Relaxed point defects in TaAlNi (Cmcm)

Each is one defect in a periodic cell, named by the atoms that it adds and removes. Nearby atoms may have rearranged, and its site needn't be the most stable one. Unless it was free, the lattice is the bulk crystal's, which may come from another functional.

One Ta vacancy (Al16Ni16Ta15, net moment 1.5 μB), relaxed in r2SCAN:
47
Lattice="-4.8785 0 -8.0183 -4.8785 0 8.0183 4.8785 8.4919 0" pbc="T T T"
Al -4.871 0.009 -8.012
Ni -3.653 0.644 -6.016
Al -2.437 2.65 -6.025
Ni -1.199 4.881 -6.041
Al -0.009 6.911 -6.03
Ta -4.918 2.807 -4.608
Ta -2.413 7.127 -4.508
Al -2.501 4.301 -4.09
Al 0.016 8.48 -4.005
Ta -2.455 1.428 -3.5
Ta -0.015 5.66 -3.516
Ni -1.23 3.603 -2.09
Al -4.89 1.568 -2.01
Ni -6.107 3.588 -1.978
Ni -3.689 3.591 -2.029
Al -2.455 5.803 -2.022
Ni -1.24 7.837 -1.998
Ni 1.239 7.841 -2.005
Ni -3.647 7.851 -1.996
Ta -0.031 5.603 -0.576
Ta -7.355 1.432 -0.512
Ta -2.436 1.407 -0.522
Ta -4.891 5.637 -0.52
Al -2.409 4.214 -0.02
Al -0.007 8.47 0.011
Al 2.349 4.274 0.052
Ni -0.029 2.664 0.485
Ta -4.889 2.832 0.503
Ta -2.428 7.061 0.51
Ta 2.459 7.098 0.46
Ni -6.121 0.616 1.997
Ni -3.637 0.628 1.998
Ni -1.228 0.648 2.003
Al -2.457 2.665 1.982
Ni -1.125 4.79 1.992
Ni -3.648 4.906 1.985
Al 0.122 6.764 1.989
Ta -2.423 7.057 3.443
Ta -4.891 2.826 3.469
Al -2.446 4.231 3.999
Al -0.009 8.469 3.988
Ta -2.432 1.416 4.524
Ta -0.027 5.646 4.567
Al -4.89 1.59 6.016
Ni -3.695 3.607 6.005
Al -2.452 5.802 6
Ni -1.233 7.845 6.016

One Ni vacancy (Al16Ni15Ta16, net moment 0.7 μB), relaxed in r2SCAN:
47
Lattice="-4.8785 0 -8.0183 -4.8785 0 8.0183 4.8785 8.4919 0" pbc="T T T"
Ni -3.645 0.649 -6.014
Al -2.442 2.663 -6.014
Ni -1.197 4.896 -6.014
Al -0.011 6.93 -6.014
Ta -4.924 2.824 -4.517
Ta -2.413 7.123 -4.487
Al -2.505 4.303 -4.071
Al -4.865 0.002 -4.006
Ta -2.449 1.423 -3.501
Ta -0.016 5.644 -3.511
Al -4.889 1.559 -1.995
Ni -6.108 3.587 -1.966
Ni -3.692 3.592 -2.017
Ni -1.229 3.587 -2.043
Al -2.455 5.804 -2.006
Ni -3.644 7.837 -2.005
Ni -1.24 7.833 -2.001
Ni 1.234 7.837 -2.004
Ta -0.029 5.67 -0.578
Ta -7.328 1.423 -0.508
Ta -2.442 1.411 -0.519
Ta -4.894 5.644 -0.498
Al -9.744 0.002 -0.003
Al -2.445 4.245 -0.005
Al -0.008 8.471 0.028
Al 2.373 4.303 0.061
Ta -4.901 2.845 0.516
Ta -0.046 2.824 0.508
Ta -2.426 7.07 0.537
Ta 2.465 7.123 0.478
Ni -6.118 0.631 2.005
Ni -3.639 0.632 2.005
Ni -1.235 0.66 2.005
Al -2.476 2.67 2.005
Ni -1.145 4.802 2.005
Ni -3.658 4.914 2.005
Al 0.132 6.746 2.005
Ta -4.901 2.845 3.493
Ta -2.426 7.07 3.472
Al -2.445 4.245 4.014
Al -0.008 8.471 3.981
Ta -2.442 1.411 4.528
Ta -0.029 5.67 4.588
Al -4.889 1.559 6.004
Ni -3.692 3.592 6.026
Al -2.455 5.804 6.015
Ni -1.24 7.833 6.01

One Al vacancy (Al15Ni16Ta16, net moment 2.5 μB), relaxed in r2SCAN:
47
Lattice="-4.8785 0 -8.0183 -4.8785 0 8.0183 4.8785 8.4919 0" pbc="T T T"
Ni -3.646 0.645 -6.014
Al -2.465 2.7 -6.014
Ni -1.206 4.911 -6.014
Al 0 6.927 -6.014
Ta -4.879 2.812 -4.512
Ta -2.425 7.075 -4.544
Al -2.439 4.245 -4.007
Al 0 8.49 -3.999
Ta -2.437 1.402 -3.502
Ta 0 5.662 -3.459
Al -4.879 1.539 -1.972
Ni -6.078 3.583 -1.997
Ni -3.679 3.583 -1.997
Ni -1.199 3.583 -2.012
Al -2.439 5.812 -2.005
Ni -3.644 7.839 -2.022
Ni -1.235 7.839 -1.987
Ni 1.235 7.839 -1.987
Ta -4.879 5.662 -0.55
Ta -7.315 1.402 -0.507
Ta -2.442 1.402 -0.507
Ta 0 5.64 -0.343
Al -2.44 4.245 -0.002
Al 0 8.424 0.099
Ta -4.879 2.84 0.519
Ta 0 2.812 0.503
Ta -2.454 7.075 0.534
Ta 2.454 7.075 0.534
Ni -1.233 0.645 2.005
Ni -6.132 0.688 2.005
Ni -3.625 0.688 2.005
Al -2.414 2.7 2.005
Ni -3.672 4.911 2.005
Ni -1.186 5.067 2.005
Ni 1.186 5.067 2.005
Ta -4.879 2.84 3.49
Ta -2.454 7.075 3.475
Al 0 8.424 3.91
Al -2.44 4.245 4.011
Ta 0 5.64 4.352
Ta -2.442 1.402 4.516
Al -4.879 1.539 5.981
Ni -3.679 3.583 6.006
Al -2.439 5.812 6.014
Ni -1.235 7.839 5.996
Al -2.439 4.245 8.017
Al 0 8.49 8.009
